Cubic SrTiF6 from first principles

The starting structure is a guess, made by putting other elements into another crystal's structure, and relaxing or resizing it with learned potentials.

HSE06: hybrid DFT (VASP), gave the structure
r2SCAN: meta-GGA DFT (VASP), relaxed for itself
PBEsol+U: local-orbital DFT (SIESTA; U = 3.5 eV on Ti 3d), relaxed for itself
SevenNet-0: machine-learned potential, relaxed for itself

Computing times, on virtual CPUs of a shared Intel Xeon server
Method | k-points | One run
HSE06 (VASP) | 3×3×3 | not given
r2SCAN (VASP) | 5×5×5 | not given
PBEsol+U (SIESTA) | 5×5×5 | not given
GLLB-SC (GPAW) | 5×5×5 | 42 s on 2 CPUs
TASK (GPAW) | 5×5×5 | 1.9 min on 2 CPUs
DSH (VASP) | 3×3×3 | not given
HSE06+BSE (VASP) | 4×4×4 | not given
SevenNet-0 | n/a | under 1 s on 1 CPU
One run is the wall time to compute the 8-atom cell from scratch, at fixed geometry with those k-points, plus any analysis of its bands, orbitals and charges, which differs between methods. One run of DSH (VASP) leaves out the run for its permittivity. Semilocal runs correct the energies, forces and stresses of HSE06 (VASP) for a coarse k-mesh, and a single run's time leaves them out. The time of a method with +BSE in its name includes its semilocal bands and screening, but not the run whose gap it borrows.

The HSE06 k-mesh is coarse, which can put its gap about 0.05 eV off.

The crystal is cubic, Fm-3m (No. 225), with a = 8.583 Å. Its sites are F 24e (0, 0, 0.282); Ti 4b (0, 0, 1/2); Sr 4a (0, 0, 0). Sr has 6 F at 2.42 Å; Ti has 6 F at 1.87 Å.

At 0 K, PBEsol in the program GPAW finds no imaginary vibration at the zone centre, though PBEsol in the program VASP finds a vibration that is very soft or unstable.

Band gap (eV): HSE06 gives 7.16, r2SCAN gives 5.45, PBEsol+U gives 5.22
Formation energy (eV/atom): HSE06 gives −3.838, r2SCAN gives −3.925, SevenNet-0 gives −3.631
Volume per atom (Å³): HSE06 gives 19.76, r2SCAN gives 19.74, PBEsol+U gives 19.86, SevenNet-0 gives 20.09
Bulk modulus (GPa): HSE06 gives 53, r2SCAN gives 54, PBEsol+U gives 51, SevenNet-0 gives 50
Shear modulus (GPa): HSE06 gives 20, r2SCAN gives 20, PBEsol+U gives 17, SevenNet-0 gives 17
Highest TO phonon at Γ (cm⁻¹): PBEsol+U gives 612, SevenNet-0 gives 621

In HSE06 the gap is direct; the valence edge is mainly F p; the conduction edge is mainly Ti d. The hybrid DSH in the program VASP disagrees on the band gap, giving 11.81 eV. Excitons were added by the Bethe-Salpeter equation (HSE06+BSE, in VASP), on PBEsol bands moved rigidly to the gap of HSE06. In tests, such excitons' binding energies lay up to 35% above those of published calculations. The ions are held still. In a polar crystal their screening weakens the real binding, at times severalfold if it is well under 1 eV. The equation's k-mesh and limited bands can put its refractive index 5% off, or 10% near the absorption edge. HSE06's gap is often 1 to 3 eV too narrow in a wide-gap crystal, and about 1 eV in a thin film, which puts the excitons too low by as much, and an index up to 15% too high. In HSE06+BSE, the lowest direct exciton's binding energy is 3.99 eV, the lowest bright exciton's energy is 4.37 eV and the mean refractive index at 589 nm is 1.53. The binding energy counts from the smallest direct gap, and that exciton is dark or weak.